Relaxed structures: Si0.6875Ge0.1875Sn0.125/Ge on Ge(001)

Each layer is strained to the substrate's lattice, and an alloy is one quasirandom cell.

A superlattice of the two layers (Ge56Si34Sn6), relaxed in r2SCAN:
96
Lattice="7.9903 0 0 0 7.9903 0 0 0 33.6545" pbc="T T T"
Si 7.873 4.018 0.568
Si 4.112 3.98 0.678
Ge 0.012 7.944 0.716
Si 3.989 7.989 0.769
Si 6.047 4.006 2.031
Sn 1.945 4.002 2.055
Si 2.001 7.959 2.125
Si 5.994 7.967 2.059
Si 6.13 1.986 3.315
Si 5.996 5.992 3.399
Si 1.843 1.884 3.478
Si 2.007 6.076 3.559
Sn 4.035 2.068 4.755
Si 4.049 5.934 4.769
Si 7.927 1.952 4.864
Ge 7.945 6.029 4.874
Si 7.891 3.966 6.157
Si 4.111 4.119 6.221
Si 7.926 0.022 6.305
Sn 4.042 7.892 6.382
Sn 1.993 4.013 7.629
Ge 6.016 4.018 7.678
Ge 1.858 7.985 7.767
Si 6.127 7.989 7.806
Si 6.015 1.985 9.08
Si 6.037 6.022 9.095
Ge 1.985 1.952 9.208
Ge 1.965 6.049 9.226
Si 4.067 1.966 10.469
Si 7.927 2.019 10.498
Si 4.067 6.032 10.471
Si 7.926 5.975 10.494
Si 4.131 3.994 11.732
Si 7.862 4.015 11.774
Si 4.034 0.009 11.862
Ge 7.955 7.969 11.851
Sn 2.005 4.011 13.172
Si 5.994 4.015 13.189
Si 2.011 7.975 13.182
Si 5.979 7.985 13.235
Si 6.089 2.01 14.489
Si 1.888 1.874 14.564
Si 5.958 5.997 14.563
Si 2.037 6.114 14.639
Si 7.967 1.976 15.922
Ge 7.976 6.019 15.926
Sn 4.007 1.987 15.969
Si 4.012 6.024 15.962
Ge 0.005 3.973 17.305
Ge 7.957 0.028 17.354
Ge 3.986 4.125 17.413
Ge 4.025 7.878 17.459
Ge 1.97 4.019 18.787
Ge 6.015 4.018 18.776
Ge 1.972 7.972 18.786
Ge 6.016 7.97 18.843
Ge 2 2 20.185
Ge 5.987 2.013 20.2
Ge 1.957 5.995 20.228
Ge 6.029 5.978 20.244
Ge 0.001 2.004 21.612
Ge 3.99 2.003 21.619
Ge 3.99 5.987 21.612
Ge 0.001 5.989 21.68
Ge 3.99 3.996 23.042
Ge 3.993 7.989 23.034
Ge 7.987 0.016 23.053
Ge 0.001 3.981 23.06
Ge 1.998 0.003 24.462
Ge 5.988 0.003 24.464
Ge 1.998 3.989 24.464
Ge 5.988 3.989 24.465
Ge 1.996 1.999 25.88
Ge 5.989 1.995 25.887
Ge 1.993 5.987 25.874
Ge 5.993 5.991 25.881
Ge 0.002 1.997 27.304
Ge 3.988 1.997 27.29
Ge 0.003 5.984 27.302
Ge 3.989 5.985 27.29
Ge 3.995 3.986 28.709
Ge 7.988 3.991 28.735
Ge 0.013 7.985 28.715
Ge 3.978 7.989 28.693
Ge 2.012 3.985 30.141
Ge 5.977 3.986 30.145
Ge 2.009 7.987 30.148
Ge 5.978 7.988 30.084
Ge 5.981 1.957 31.532
Ge 5.964 6.02 31.515
Ge 2.009 1.995 31.575
Ge 2.024 5.981 31.557
Ge 7.97 5.99 32.891
Ge 4.016 1.97 33.001
Ge 7.971 1.982 32.954
Ge 4.015 6.005 33.011
